Relaxed point defects in Na8SiMg9Al6P16 (Cm)

Each is one defect in a periodic cell, named by the atoms that it adds and removes. Nearby atoms may have rearranged, and its site needn't be the most stable one. Unless it was free, the lattice is the bulk crystal's, which may come from another functional.

One P vacancy (Al12Mg18Na16P31Si2, charge -3), relaxed in r2SCAN:
79
Lattice="-7.1277 -8.2108 7.0897 7.1277 -8.2108 -7.0897 7.1491 -8.2108 7.136" pbc="T T T"
P 5.167 -6.122 -4.274
P 5.189 -10.31 -4.197
P 9.088 -12.549 -2.851
Mg 4.634 -8.181 -2.93
Mg 4.556 -12.309 -2.721
Na 7.067 -10.278 -1.576
Al 9.838 -12.397 -0.556
Mg 2.708 -8.441 -0.469
P 5.277 -8.143 -0.538
Al 2.694 -4.176 -0.527
Al 2.529 -12.109 -0.426
P 4.968 -11.961 -0.208
P 1.846 -14.212 0.519
P 1.878 -2.205 0.507
Al 11.686 -14.487 0.585
Mg 4.453 -14.295 0.596
P 1.391 -10.336 0.595
Al 4.584 -6.224 0.597
P 9.203 -14.374 0.689
P 2.097 -6.153 0.688
Al 4.966 -9.994 1.352
Na 0.016 -16.405 1.717
Na -0.088 -12.364 1.782
Na 7.193 -12.324 1.829
Na 0 -8.185 1.844
Na -0.017 -4.184 1.781
Na 7.179 -16.381 1.867
Al 2.619 -10.315 2.67
P 5.206 -6.231 2.892
Mg 2.525 -18.605 2.953
Al 9.88 -18.463 3.041
Al 9.886 -14.413 3.03
Mg 2.526 -14.186 2.97
P -1.999 -10.033 3.047
Al 2.781 -6.261 3.01
P 5.149 -18.25 3.05
P 5.134 -14.476 3.073
P -1.967 -6.302 3.088
Mg 4.731 -8.741 3.836
P 2.038 -8.288 3.955
Mg 4.584 -20.532 4.134
P 2.044 -16.416 4.055
Si 4.376 -16.367 4.101
P 9.166 -16.436 4.083
Mg 4.543 -11.985 4.057
Si -2.754 -8.18 4.113
Mg -2.539 -12.263 4.173
P 1.789 -12.133 4.249
P 9.096 -20.328 4.299
P 9.13 -12.517 4.287
Na -0.003 -10.149 5.239
Na 0.072 -6.333 5.244
Na 7.101 -18.37 5.266
Na 7.109 -14.404 5.299
Na 0.01 -14.3 5.365
Na 7.194 -10.394 5.38
P 5.156 -16.39 6.253
P -1.982 -8.153 6.273
Mg 2.706 -8.264 6.38
Mg 2.552 -16.427 6.493
Al 2.663 -12.282 6.486
P 5.261 -8.266 6.534
Mg -4.626 -8.174 6.502
P 5.134 -20.697 6.572
P -1.986 -12.384 6.624
P 5.118 -12.214 6.599
P 1.969 -18.646 7.588
P 1.907 -14.224 7.625
Mg 4.596 -18.456 7.66
Mg 4.5 -14.381 7.707
Mg -2.645 -10.186 7.671
Al 4.576 -10.232 7.737
P 2.091 -10.313 7.794
Na 0.169 -16.337 8.801
Na 0.029 -12.283 8.871
Mg 2.548 -18.581 10.038
Mg 2.586 -14.194 10.065
P 2.08 -16.397 11.18
Na 0.014 -14.362 12.434

One P vacancy (Al12Mg18Na16P31Si2, charge +2, atomic moments summing to 0.3 μB), relaxed in r2SCAN:
79
Lattice="-7.1277 -8.2108 7.0897 7.1277 -8.2108 -7.0897 7.1491 -8.2108 7.136" pbc="T T T"
Na 7.046 -8.21 -5.474
P 5.166 -10.307 -4.185
P 5.166 -6.114 -4.185
Mg 4.522 -12.405 -2.919
Mg 4.591 -8.21 -2.94
P 9.09 -12.471 -2.81
Na 7.011 -10.489 -1.666
Mg 2.589 -8.211 -0.606
Al 9.837 -12.365 -0.523
Al 2.634 -12.295 -0.515
P 5.083 -12.214 -0.471
P 5.216 -8.211 -0.482
Al 2.634 -4.126 -0.515
Mg 4.489 -14.443 0.533
P 1.863 -14.281 0.574
Al 4.505 -10.208 0.634
Al 4.505 -6.213 0.634
Al 11.668 -14.427 0.683
P 9.19 -14.301 0.744
P 2.029 -10.319 0.71
P 2.029 -6.102 0.709
Na 7.138 -12.309 1.744
Na 7.233 -16.421 1.786
Na -0.014 -12.288 1.806
Na -0.014 -4.134 1.806
Na 0.046 -8.21 1.895
Mg 2.635 -18.651 2.936
Mg 2.635 -14.192 2.936
P 5.187 -10.297 2.886
P 5.187 -6.124 2.886
P 5.185 -18.281 3.038
P 5.185 -14.562 3.038
Al 2.734 -10.257 3.015
P -1.993 -10.057 3.008
P -1.993 -6.364 3.008
Al 2.734 -6.164 3.015
Al 9.848 -18.477 3.073
Al 9.848 -14.366 3.073
P 2.004 -8.21 4.042
Si 4.727 -16.421 4.133
P 9.101 -16.421 4.06
Si -2.78 -8.211 4.063
Mg 4.618 -20.515 4.222
Mg 4.618 -12.328 4.222
Mg -2.606 -12.227 4.17
Mg 4.629 -8.211 4.163
P 9.057 -20.384 4.294
P 9.057 -12.459 4.294
P 1.962 -12.161 4.279
Na -0.019 -10.178 5.255
Na -0.019 -6.243 5.255
Na 7.171 -22.544 5.382
Na 7.178 -18.463 5.359
Na 7.179 -14.38 5.359
Na -0.117 -14.143 5.424
Na 7.171 -10.299 5.382
P -1.975 -8.211 6.205
P 5.236 -16.421 6.283
Mg 2.635 -16.421 6.416
Mg -4.623 -8.211 6.463
Mg 2.617 -8.211 6.515
P 5.168 -20.665 6.645
P -2.045 -12.418 6.619
Al 2.709 -12.267 6.567
P 5.168 -12.178 6.645
P 5.218 -8.21 6.635
P 1.908 -18.566 7.505
P 1.908 -14.276 7.505
Mg -2.639 -10.189 7.623
Mg 4.528 -18.463 7.691
Mg 4.528 -14.379 7.691
P -5.264 -10.351 7.664
P 2.062 -10.331 7.834
Al 4.541 -10.205 7.772
Na 0.055 -16.421 8.797
Na 0.01 -12.323 8.833
Mg 2.532 -18.566 9.997
Mg 2.532 -14.276 9.997
P 2.037 -16.421 11.165

One P vacancy (Al12Mg18Na16P31Si2, charge -2, atomic moments summing to 0.3 μB), relaxed in r2SCAN:
79
Lattice="-7.1277 -8.2108 7.0897 7.1277 -8.2108 -7.0897 7.1491 -8.2108 7.136" pbc="T T T"
P 5.189 -10.315 -4.186
P 5.173 -6.148 -4.231
Mg 4.626 -8.219 -2.877
P 9.089 -12.531 -2.834
Mg 4.542 -12.319 -2.737
Na 7.089 -10.314 -1.578
Al 9.841 -12.395 -0.537
Mg 2.642 -8.432 -0.471
Al 2.689 -4.181 -0.531
Al 2.505 -12.111 -0.44
P 5.23 -8.231 -0.422
P 4.954 -11.979 -0.211
P 1.843 -14.214 0.511
P 1.886 -2.208 0.501
Al 11.689 -14.489 0.615
Mg 4.449 -14.32 0.578
P 1.327 -10.336 0.562
Al 4.564 -6.239 0.626
P 9.211 -14.375 0.706
P 2.086 -6.149 0.699
Al 4.897 -10.067 1.346
Na 0.026 -16.41 1.725
Na -0.097 -12.382 1.784
Na 7.225 -12.362 1.801
Na -0.022 -8.166 1.841
Na -0.007 -4.166 1.794
Na 7.182 -16.394 1.861
Al 2.549 -10.241 2.603
Mg 2.53 -18.595 2.947
Mg 2.545 -14.194 2.944
P 5.203 -6.23 2.91
Al 9.878 -18.464 3.043
P 5.147 -18.248 3.043
P 5.157 -14.484 3.047
Al 9.887 -14.417 3.046
P -1.99 -10.037 3.046
Al 2.767 -6.231 3.021
P -1.971 -6.303 3.075
Mg 4.71 -8.646 3.9
Mg 4.586 -12.038 4.045
P 2.038 -8.271 3.962
P 2.045 -16.401 4.051
Si 4.378 -16.36 4.099
P 9.165 -16.436 4.087
Si -2.755 -8.183 4.101
Mg 4.585 -20.521 4.157
Mg -2.549 -12.261 4.17
P 1.923 -12.078 4.191
P 9.087 -20.332 4.289
P 9.125 -12.515 4.285
Na 7.085 -18.359 5.234
Na 0.007 -10.155 5.229
Na 0.062 -6.31 5.249
Na 7.119 -14.41 5.292
Na 7.15 -22.559 5.353
Na 0.029 -14.302 5.362
Na 7.226 -10.37 5.379
P 5.16 -16.381 6.246
P -1.979 -8.162 6.257
Mg 2.696 -8.256 6.404
Mg 2.559 -16.422 6.49
Al 2.699 -12.251 6.483
Mg -4.625 -8.18 6.49
P 5.133 -20.705 6.595
P -1.982 -12.422 6.618
P 5.145 -12.189 6.584
P 5.265 -8.263 6.552
P 1.967 -18.636 7.593
P 1.912 -14.2 7.595
Mg 4.61 -18.45 7.661
Mg 4.507 -14.369 7.689
Mg -2.64 -10.2 7.658
Al 4.582 -10.225 7.749
P 2.095 -10.31 7.797
Na 0.181 -16.345 8.802
Na 0.03 -12.279 8.87
Mg 2.56 -18.582 10.034
Mg 2.58 -14.195 10.047
P 2.074 -16.397 11.165

One Al vacancy (Al11Mg18Na16P32Si2, charge -3), relaxed in r2SCAN:
79
Lattice="-7.1277 -8.2108 7.0897 7.1277 -8.2108 -7.0897 7.1491 -8.2108 7.136" pbc="T T T"
P 5.168 -10.31 -4.226
P 5.204 -6.133 -4.22
Mg 4.554 -12.382 -2.911
Mg 4.628 -8.221 -2.919
P 9.083 -12.405 -2.807
Na 7.126 -10.344 -1.659
Al 2.627 -12.206 -0.581
Mg 2.608 -8.251 -0.61
Al 9.84 -12.35 -0.525
P 5.096 -12.17 -0.48
Al 2.687 -4.182 -0.517
P 5.212 -8.224 -0.445
P 1.852 -14.213 0.49
P 1.882 -2.204 0.495
Al 11.698 -14.454 0.645
Mg 4.451 -14.372 0.568
P 2.038 -10.312 0.625
P 9.221 -14.3 0.749
Al 4.52 -6.239 0.678
P 2.051 -6.114 0.737
Al 4.443 -10.227 0.824
Na 0.026 -16.418 1.699
Na -0.022 -4.15 1.732
Na 7.134 -12.377 1.772
Na 7.166 -16.389 1.852
Na 0.159 -12.137 1.88
Na 0.204 -8.348 1.918
Mg 2.558 -18.575 2.918
P 5.586 -10.306 2.864
P 5.148 -6.152 2.941
Al 9.856 -18.474 3.016
P 5.185 -18.248 3.031
P 5.122 -14.516 3.04
Al 9.908 -14.379 3.048
Mg 2.491 -14.21 2.972
P -1.986 -10.062 3.019
P -1.952 -6.366 3.015
Al 2.684 -6.156 3.128
P 2.046 -16.434 4.045
P 9.152 -16.412 4.029
Mg 4.43 -8.441 4.013
Si 4.377 -16.386 4.077
Mg 4.358 -12.102 4.067
Si -2.737 -8.211 4.094
P 1.93 -8.084 4.112
Mg 4.585 -20.458 4.182
P 9.074 -20.376 4.227
Mg -2.519 -12.261 4.186
P 9.138 -12.523 4.315
P 1.837 -12.238 4.345
Na 0.145 -10.117 5.114
Na 7.049 -14.355 5.263
Na 7.136 -10.351 5.333
Na 0.028 -6.232 5.266
Na 7.206 -18.401 5.363
Na 0.067 -14.291 5.386
P 5.169 -16.418 6.231
P -1.966 -8.204 6.246
Mg 2.53 -16.436 6.486
Al 2.602 -12.362 6.519
Mg -4.611 -8.198 6.501
Mg 2.61 -8.182 6.475
P 5.17 -20.662 6.631
P -1.991 -12.459 6.634
P 5.089 -12.206 6.578
P 5.22 -8.241 6.592
P 1.934 -18.622 7.61
Mg -2.617 -10.228 7.644
Mg 4.521 -18.43 7.678
Mg 4.494 -14.414 7.678
P 1.881 -14.301 7.678
Al 4.517 -10.233 7.72
P 2.056 -10.329 7.802
Na 0.056 -16.426 8.857
Na 0.019 -12.323 8.881
Mg 2.52 -18.614 10.047
Mg 2.578 -14.28 10.055
P 2.096 -16.44 11.195
Na -0.002 -14.377 12.434

One Al vacancy (Al11Mg18Na16P32Si2, charge -2, atomic moments summing to 0.5 μB), relaxed in r2SCAN:
79
Lattice="-7.1277 -8.2108 7.0897 7.1277 -8.2108 -7.0897 7.1491 -8.2108 7.136" pbc="T T T"
P 5.177 -10.31 -4.217
P 5.209 -6.13 -4.212
Mg 4.552 -12.384 -2.912
Mg 4.629 -8.222 -2.919
P 9.083 -12.454 -2.813
Na 7.116 -10.346 -1.652
Al 2.625 -12.201 -0.588
Mg 2.604 -8.266 -0.615
Al 9.846 -12.357 -0.525
P 5.093 -12.168 -0.48
Al 2.684 -4.178 -0.523
P 5.211 -8.236 -0.444
Mg 4.451 -14.371 0.547
P 1.844 -14.209 0.471
P 1.873 -2.206 0.495
P 2.029 -10.318 0.646
Al 11.706 -14.443 0.652
Al 4.525 -6.245 0.659
P 2.052 -6.125 0.721
P 9.224 -14.3 0.752
Al 4.431 -10.233 0.824
Na 0.025 -16.418 1.7
Na -0.015 -4.155 1.741
Na 7.142 -12.363 1.765
Na 0.116 -12.149 1.834
Na 7.163 -16.387 1.858
Na 0.174 -8.334 1.897
Mg 2.547 -18.577 2.917
Mg 2.52 -14.207 2.904
P 5.558 -10.31 2.872
P 5.153 -6.166 2.928
Al 9.866 -18.472 3.028
P 5.166 -18.248 3.032
P 5.122 -14.518 3.033
P -1.982 -10.063 3.019
P -1.955 -6.365 3.011
Al 9.91 -14.381 3.055
Al 2.71 -6.183 3.07
P 2.039 -16.404 4.048
P 9.151 -16.416 4.03
Si 4.377 -16.385 4.084
Mg 4.429 -12.151 4.095
Mg 4.465 -8.428 4.052
Si -2.743 -8.21 4.085
P 1.921 -8.113 4.135
Mg 4.587 -20.471 4.177
P 9.071 -20.372 4.222
Mg -2.53 -12.259 4.184
P 9.131 -12.52 4.31
P 1.856 -12.22 4.367
Na 0.066 -10.12 5.192
Na 7.067 -14.367 5.265
Na 7.153 -10.347 5.33
Na -0.003 -6.214 5.293
Na 7.198 -18.403 5.354
Na 0.023 -14.325 5.403
P 5.172 -16.415 6.23
P -1.978 -8.204 6.242
Mg 2.537 -16.435 6.488
Mg -4.621 -8.202 6.488
Mg 2.627 -8.185 6.508
P 5.17 -20.66 6.623
P -1.991 -12.454 6.632
Al 2.653 -12.306 6.578
P 5.11 -12.195 6.596
P 5.231 -8.232 6.599
P 1.934 -18.622 7.599
P 1.885 -14.273 7.639
Mg -2.633 -10.223 7.647
Mg 4.523 -18.432 7.675
Mg 4.509 -14.415 7.674
Al 4.54 -10.216 7.737
P 2.061 -10.31 7.815
Na 0.057 -16.443 8.85
Na 0.014 -12.308 8.88
Mg 2.525 -18.613 10.039
Mg 2.576 -14.268 10.041
P 2.09 -16.431 11.177
Na 0.002 -14.368 12.429

One Si vacancy (Al12Mg18Na16P32Si, charge -4), relaxed in r2SCAN:
79
Lattice="-7.1277 -8.2108 7.0897 7.1277 -8.2108 -7.0897 7.1491 -8.2108 7.136" pbc="T T T"
P 5.115 -10.319 -4.251
P 5.116 -6.104 -4.25
Mg 4.71 -8.212 -2.955
Mg 4.511 -12.348 -2.919
P 9.108 -12.467 -2.828
Na 7.192 -10.293 -1.74
Mg 2.563 -8.211 -0.602
Al 2.665 -12.276 -0.534
Al 9.828 -12.331 -0.536
P 5.123 -12.112 -0.539
P 5.178 -8.211 -0.462
Al 2.665 -4.147 -0.533
P 1.912 -14.23 0.532
Al 11.636 -14.402 0.629
Mg 4.542 -14.322 0.604
P 9.173 -14.313 0.71
P 2.053 -10.321 0.734
Al 4.511 -10.188 0.654
Al 4.511 -6.234 0.654
P 2.053 -6.102 0.734
Na 0.017 -16.42 1.707
Na 0.065 -12.371 1.825
Na 7.06 -12.389 1.792
Na -0.074 -8.212 1.765
Na 0.065 -4.052 1.825
Na 6.966 -16.422 2.023
P 5.283 -18.462 2.915
P 5.283 -14.381 2.914
P 5.192 -10.242 2.902
P 5.192 -6.181 2.903
Al 9.834 -18.465 3.031
Al 9.834 -14.38 3.031
Mg 2.752 -18.278 3.054
Mg 2.752 -14.566 3.054
Al 2.738 -10.271 3.051
P -1.988 -10.096 3.121
P -1.988 -6.327 3.121
Al 2.739 -6.152 3.051
P 9.168 -16.422 4.049
P 1.979 -8.211 4.038
Mg 4.615 -20.456 4.102
P 1.453 -16.422 4.07
Mg 4.615 -12.388 4.102
Si -2.747 -8.212 4.139
Mg -2.617 -12.287 4.171
Mg 4.611 -8.212 4.172
P 9.05 -20.336 4.303
P 9.05 -12.509 4.304
P 1.98 -12.166 4.262
Na 6.939 -18.257 5.157
Na 6.937 -14.589 5.157
Na 0.063 -14.341 5.349
Na -0.017 -10.24 5.301
Na -0.017 -6.183 5.301
Na 7.186 -22.49 5.416
Na 7.186 -10.354 5.417
Mg 2.826 -16.422 6.148
P -1.964 -8.212 6.268
Mg -4.572 -8.212 6.521
Mg 2.582 -8.212 6.517
P 5.145 -20.653 6.613
P 5.365 -16.423 6.564
P -2.004 -12.522 6.551
Al 2.7 -12.303 6.553
P 5.144 -12.191 6.613
P 5.216 -8.211 6.631
P 1.948 -18.587 7.591
P 1.948 -14.258 7.59
P -5.216 -10.404 7.622
Mg -2.585 -10.312 7.694
Al 4.509 -10.231 7.718
Mg 4.565 -18.381 7.753
Mg 4.565 -14.464 7.753
P 2.045 -10.321 7.799
Na 0.15 -16.424 8.701
Na -0.068 -12.245 8.883
Mg 2.548 -18.602 10.033
Mg 2.547 -14.244 10.032
P 2.063 -16.423 11.193

One Si vacancy (Al12Mg18Na16P32Si, charge -3, atomic moments summing to 0.5 μB), relaxed in r2SCAN:
79
Lattice="-7.1277 -8.2108 7.0897 7.1277 -8.2108 -7.0897 7.1491 -8.2108 7.136" pbc="T T T"
Na 7.129 -8.211 -5.38
P 5.122 -10.321 -4.24
P 5.122 -6.102 -4.239
Mg 4.517 -12.356 -2.91
Mg 4.709 -8.212 -2.947
P 9.111 -12.452 -2.822
Na 7.181 -10.285 -1.714
Mg 2.565 -8.211 -0.599
Al 2.654 -12.273 -0.529
Al 9.829 -12.325 -0.52
P 5.121 -12.136 -0.511
Al 2.654 -4.15 -0.529
P 5.176 -8.211 -0.445
P 1.896 -14.231 0.526
P 1.896 -2.192 0.526
Mg 4.508 -14.366 0.564
Al 11.647 -14.402 0.636
P 9.179 -14.317 0.708
P 2.05 -10.32 0.738
Al 4.507 -10.197 0.661
Al 4.508 -6.226 0.661
P 2.05 -6.103 0.738
Na 0.051 -12.353 1.829
Na 7.094 -12.384 1.774
Na -0.072 -8.212 1.759
Na 0.051 -4.071 1.829
Na 7.089 -16.422 1.905
P 5.26 -18.37 2.908
P 5.26 -14.475 2.908
P 5.197 -10.291 2.913
P 5.197 -6.132 2.913
Al 9.846 -18.466 3.034
Mg 2.669 -18.301 3.026
Mg 2.669 -14.544 3.026
Al 9.846 -14.379 3.034
Al 2.739 -10.285 3.053
P -1.986 -10.092 3.116
P -1.986 -6.331 3.116
Al 2.739 -6.138 3.053
P 9.17 -16.422 4.047
P 1.999 -8.211 4.028
P 1.445 -16.422 4.073
Si -2.755 -8.212 4.124
Mg 4.592 -20.412 4.159
Mg 4.592 -12.432 4.158
Mg -2.611 -12.278 4.18
Mg 4.631 -8.212 4.165
P 9.051 -20.335 4.303
P 9.051 -12.51 4.304
P 1.983 -12.182 4.267
Na 6.992 -18.275 5.191
Na 6.992 -14.569 5.191
Na -0.009 -10.233 5.29
Na -0.009 -6.19 5.29
Na 7.182 -22.487 5.411
Na 0.054 -14.349 5.376
Na 7.182 -10.357 5.411
Mg 2.816 -16.422 6.152
P -1.969 -8.211 6.252
P 5.362 -16.422 6.518
Mg -4.602 -8.211 6.5
Mg 2.603 -8.211 6.503
P 5.151 -20.64 6.63
P -2.007 -12.497 6.579
Al 2.702 -12.309 6.569
P 5.151 -12.205 6.63
P 5.225 -8.211 6.632
P 1.948 -18.581 7.592
P 1.948 -14.263 7.592
Mg -2.62 -10.267 7.654
Al 4.519 -10.231 7.725
Mg 4.565 -18.364 7.752
Mg 4.566 -14.481 7.752
P 2.051 -10.317 7.798
Na 0.172 -16.423 8.685
Na -0.033 -12.25 8.864
Mg 2.55 -18.602 10.031
Mg 2.55 -14.243 10.031
P 2.056 -16.422 11.181

One interstitial P atom (Al12Mg18Na16P33Si2, charge +1), loosely relaxed in r2SCAN:
81
Lattice="-7.1277 -8.2108 7.0897 7.1277 -8.2108 -7.0897 7.1491 -8.2108 7.136" pbc="T T T"
Na 7.087 -8.175 -5.44
P 5.206 -10.303 -4.209
P 5.189 -6.109 -4.188
Mg 4.587 -12.386 -2.937
Mg 4.648 -8.21 -2.925
P 9.085 -12.463 -2.774
Na 7.1 -10.385 -1.702
Al 2.697 -12.245 -0.57
Mg 2.598 -8.185 -0.586
Al 9.844 -12.32 -0.475
P 5.151 -12.173 -0.495
P 5.256 -8.19 -0.451
Al 2.669 -4.182 -0.52
Mg 4.437 -14.357 0.544
P 1.832 -14.166 0.453
P 1.88 -2.2 0.487
Al 4.558 -10.193 0.649
Al 11.696 -14.421 0.684
P 9.209 -14.299 0.747
P 2.109 -10.303 0.725
Al 4.544 -6.212 0.69
P 2.079 -6.108 0.758
Na 7.192 -16.35 1.849
Na 7.151 -12.306 1.764
Na -0.043 -12.199 1.771
Na -0.023 -4.195 1.754
Na 0.102 -8.285 2.027
Mg 2.388 -18.618 2.912
Mg 2.381 -14.059 2.86
P 5.215 -10.283 2.916
P 5.216 -6.065 2.948
Al 9.902 -18.461 3.046
P 5.127 -18.175 3.026
P 5.059 -14.492 3.015
Al 2.762 -10.208 3.045
P -1.953 -6.389 3.046
Al 9.892 -14.377 3.06
Al 2.76 -6.129 3.065
P -1.977 -10.086 3.16
Si 3.978 -16.281 3.636
P 1.752 -16.324 3.849
P 9.159 -16.426 4.059
Si -2.768 -8.211 4.131
P 2.049 -8.171 4.073
Mg 4.551 -20.41 4.245
Mg -2.573 -12.278 4.219
Mg 4.526 -12.318 4.219
Mg 4.668 -8.182 4.185
P 9.119 -20.359 4.251
P 9.082 -12.516 4.317
P 1.923 -12.052 4.304
Na 7.13 -14.392 5.236
P 4.669 -17.505 5.316
Na -0.002 -10.149 5.344
Na -0.001 -6.214 5.312
Na 7.166 -22.475 5.352
Na -0.015 -14.225 5.37
Na 7.163 -10.339 5.382
Na 7.396 -18.522 5.469
Mg 2.349 -16.468 6.321
P -1.984 -8.172 6.285
Mg -4.651 -8.174 6.498
Mg 2.651 -8.2 6.537
P -1.98 -12.448 6.644
Al 2.711 -12.268 6.581
P 5.161 -12.201 6.635
P 5.253 -8.21 6.648
P 5.159 -20.64 6.673
P 5.856 -16.461 6.721
P 1.982 -14.292 7.546
Mg -2.684 -10.228 7.555
P 1.929 -18.564 7.65
Mg 4.566 -14.446 7.689
Mg 4.567 -18.421 7.85
P 2.075 -10.316 7.833
Al 4.564 -10.211 7.76
Na 0.055 -12.33 8.845
Na 0.079 -16.414 8.861
Mg 2.591 -14.278 10.015
Mg 2.554 -18.592 10.105
P 2.054 -16.408 11.194

One interstitial P atom (Al12Mg18Na16P33Si2, charge +3), relaxed in r2SCAN:
81
Lattice="-7.1277 -8.2108 7.0897 7.1277 -8.2108 -7.0897 7.1491 -8.2108 7.136" pbc="T T T"
Na 7.022 -8.107 -5.174
P 5.219 -10.3 -4.213
P 5.167 -6.099 -4.211
P 9.078 -12.473 -2.901
Mg 4.589 -12.333 -2.895
Mg 4.633 -8.207 -2.935
Na 7.147 -10.337 -1.767
Al 9.794 -12.367 -0.559
Mg 2.654 -8.223 -0.612
Al 2.716 -4.327 -0.617
Al 2.669 -12.192 -0.545
P 5.127 -12.243 -0.475
P 5.268 -8.243 -0.48
P 8.976 -10.416 0.464
Mg 4.333 -14.374 0.613
P 1.733 -14.02 0.605
Al 11.694 -14.425 0.652
P 9.202 -14.342 0.695
P 2.079 -10.276 0.734
Al 4.556 -10.224 0.657
Al 4.573 -6.279 0.667
P 2.071 -6.14 0.722
Na 7.148 -8.29 1.712
Na 7.092 -12.416 1.752
Na -0.061 -12.166 1.811
Na 0.119 -8.219 1.757
Na -0.042 -4.239 1.772
Na 7.236 -16.398 1.968
Mg 2.611 -18.551 2.945
P 5.201 -10.323 2.916
P -1.932 -10.074 2.895
P 5.223 -6.126 2.913
Al 9.9 -18.463 3.04
P 5.132 -14.577 3
Al 9.887 -14.42 3.014
Mg 2.497 -14.207 2.994
P -1.907 -6.31 2.977
Al 2.763 -6.177 3.035
P 5.201 -18.261 3.106
Al 2.751 -10.255 3.058
Si -2.587 -8.185 3.856
P 2.024 -16.417 4.022
Si 4.359 -16.389 4.094
P 9.167 -16.441 4.069
P 2.015 -8.202 4.058
Mg 4.569 -20.472 4.185
Mg 4.562 -12.396 4.204
Mg -2.561 -12.236 4.158
Mg 4.669 -8.22 4.18
P 9.109 -20.353 4.299
P 9.067 -12.556 4.262
P 1.949 -12.125 4.326
Na 0.053 -10.204 5.245
Na 7.157 -18.387 5.34
Na 7.117 -14.498 5.26
Na 7.03 -10.496 5.287
Na 0.078 -6.145 5.279
Na 7.044 -22.279 5.364
Na 0.034 -14.307 5.372
P -3.863 -9.861 5.567
P 5.151 -16.41 6.217
P -2.289 -8.339 6.162
Mg 2.491 -16.426 6.475
Mg 2.675 -8.229 6.51
P 5.11 -20.643 6.619
P -1.979 -12.5 6.59
Al 2.689 -12.277 6.616
P 5.155 -12.212 6.643
P 5.338 -8.218 6.643
Mg -5.107 -7.88 6.612
P -5.118 -10.375 7.37
Mg 4.471 -18.417 7.572
Mg 4.502 -14.434 7.633
P 1.895 -14.27 7.678
Mg -2.392 -10.384 7.824
P 2.084 -10.31 7.833
Al 4.581 -10.214 7.752
Na 0.09 -12.343 8.937
Mg 2.556 -18.761 9.897
Mg 2.635 -14.196 10.061
P 2.182 -16.628 11.264

One interstitial P atom (Al12Mg18Na16P33Si2, charge -1), relaxed in r2SCAN:
81
Lattice="-7.1277 -8.2108 7.0897 7.1277 -8.2108 -7.0897 7.1491 -8.2108 7.136" pbc="T T T"
Na 7.141 -8.227 -5.345
P 5.19 -10.346 -4.217
P 5.236 -6.142 -4.189
Mg 4.494 -12.415 -2.952
Mg 4.673 -8.248 -2.938
P 9.125 -12.524 -2.846
Na 7.129 -10.391 -1.762
Al 2.668 -12.312 -0.551
Mg 2.648 -8.239 -0.585
Al 9.831 -12.418 -0.528
P 5.097 -12.214 -0.525
P 5.256 -8.244 -0.47
Al 2.659 -4.169 -0.546
P 6.629 -15.853 -0.26
Mg 4.624 -14.528 0.54
P 1.878 -14.241 0.502
P 8.969 -10.465 0.469
P 1.802 -2.252 0.524
Al 4.529 -10.249 0.62
Al 4.56 -6.24 0.629
Al 11.706 -14.489 0.656
P 2.042 -10.342 0.685
P 2.069 -6.135 0.692
P 9.315 -14.311 0.803
Na 7.093 -12.532 1.683
Na -0.021 -12.296 1.728
Na -0.047 -4.167 1.697
Na 0.014 -8.255 1.793
Na 7.136 -8.273 1.758
Na 7.146 -16.493 2.264
Mg 2.5 -18.61 2.936
Mg 2.525 -14.244 2.916
P 5.186 -10.339 2.883
P -2.014 -10.123 2.883
P -2.068 -6.402 2.936
P 5.212 -6.157 2.893
Al 2.736 -10.272 2.99
Al 2.771 -6.199 2.991
Al 9.894 -18.498 3.054
P 5.104 -18.289 3.056
P 5.091 -14.568 3.105
Al 9.94 -14.4 3.083
Si -2.884 -8.292 3.877
P 2.02 -8.232 3.945
P 1.994 -16.431 4.045
Si 4.32 -16.425 4.111
P 9.209 -16.45 4.1
Mg 4.588 -20.498 4.174
Mg 4.535 -12.381 4.199
Mg -2.564 -12.258 4.158
Mg 4.59 -8.249 4.22
P 9.053 -20.371 4.284
P 9.092 -12.535 4.3
P 1.914 -12.118 4.264
Na -0.038 -6.001 4.85
Na -0.094 -10.169 5.227
Na 7.111 -18.453 5.348
Na 7.094 -14.44 5.317
Na 0.019 -14.289 5.32
Na 7.133 -22.527 5.39
Na 7.124 -10.384 5.36
P -2.331 -8.467 6.032
P 5.117 -16.452 6.244
Mg 2.457 -16.456 6.49
Mg -4.819 -8.237 6.463
Mg 2.045 -8.197 6.511
P 5.165 -20.694 6.598
P -2.005 -12.457 6.603
Al 2.665 -12.279 6.564
P 5.128 -12.213 6.615
P 5.299 -8.244 6.634
Mg 4.454 -18.486 7.599
Mg 4.434 -14.43 7.623
P 1.832 -14.243 7.575
Mg -2.706 -10.279 7.688
Al 4.533 -10.197 7.726
P 2.112 -10.359 7.85
Na -0.007 -12.251 8.847
Mg 2.49 -18.681 9.974
Mg 2.461 -14.275 10.004
P 1.958 -16.492 11.09
